Relaxed crystal structures

MnO2 (I4/m), relaxed in r2SCAN:
{"group": "I4/m", "cell": {"a": 9.693, "c": 2.846}, "sites": [["Mn", "8h", 0.3489, 0.168, 0], ["O", "8h", 0.1553, 0.2032, 0], ["O", "8h", 0.5421, 0.1623, 0]]}

MnO2 (Pbcn), relaxed in r2SCAN:
{"group": "Pbcn", "cell": {"a": 4.267, "b": 5.303, "c": 4.788}, "sites": [["Mn", "4c", 0, 0.1422, 0.25], ["O", "8d", 0.2662, 0.3847, 0.4203]]}

Mn2OSe (I-42d), relaxed in r2SCAN:
{"group": "I-42d", "cell": {"a": 5.134, "c": 10.617}, "sites": [["Mn", "8d", 0.1609, 0.25, 0.125], ["O", "4a", 0, 0, 0], ["Se", "4b", 0, 0, 0.5]]}

Mn2OSe (I-42d), relaxed in BEEF-vdW:
{"group": "I-42d", "cell": {"a": 5.175, "c": 10.752}, "sites": [["Mn", "8d", 0.1611, 0.25, 0.125], ["O", "4a", 0, 0, 0], ["Se", "4b", 0, 0, 0.5]]}

Mn4OSe3 (I-42m), relaxed in BEEF-vdW:
{"group": "I-42m", "cell": {"a": 5.526, "c": 11.245}, "sites": [["Mn", "8i", 0.2105, 0.2105, 0.1089], ["O", "2a", 0, 0, 0], ["Se", "2b", 0, 0, 0.5], ["Se", "4d", 0, 0.5, 0.25]]}

Mn2OSe (P-4m2), relaxed in r2SCAN:
{"group": "P-4m2", "cell": {"a": 3.765, "c": 4.839}, "sites": [["Mn", "2g", 0, 0.5, 0.1566], ["O", "1a", 0, 0, 0], ["Se", "1c", 0.5, 0.5, 0.5]]}

Mn2OSe (P-4m2), relaxed in HSE06:
{"group": "P-4m2", "cell": {"a": 3.827, "c": 4.846}, "sites": [["Mn", "2g", 0, 0.5, 0.1596], ["O", "1a", 0, 0, 0], ["Se", "1c", 0.5, 0.5, 0.5]]}

Mn2OSe (Pna21), relaxed in r2SCAN:
{"group": "Pna2_1", "cell": {"a": 6.502, "b": 7.162, "c": 6.056}, "sites": [["Mn", "4a", 0.0344, 0.0914, 0.338], ["Mn", "4a", 0.3747, 0.1618, 0.9414], ["O", "4a", 0.0727, 0.1282, 0.0121], ["Se", "4a", 0.3866, 0.1169, 0.5191]]}
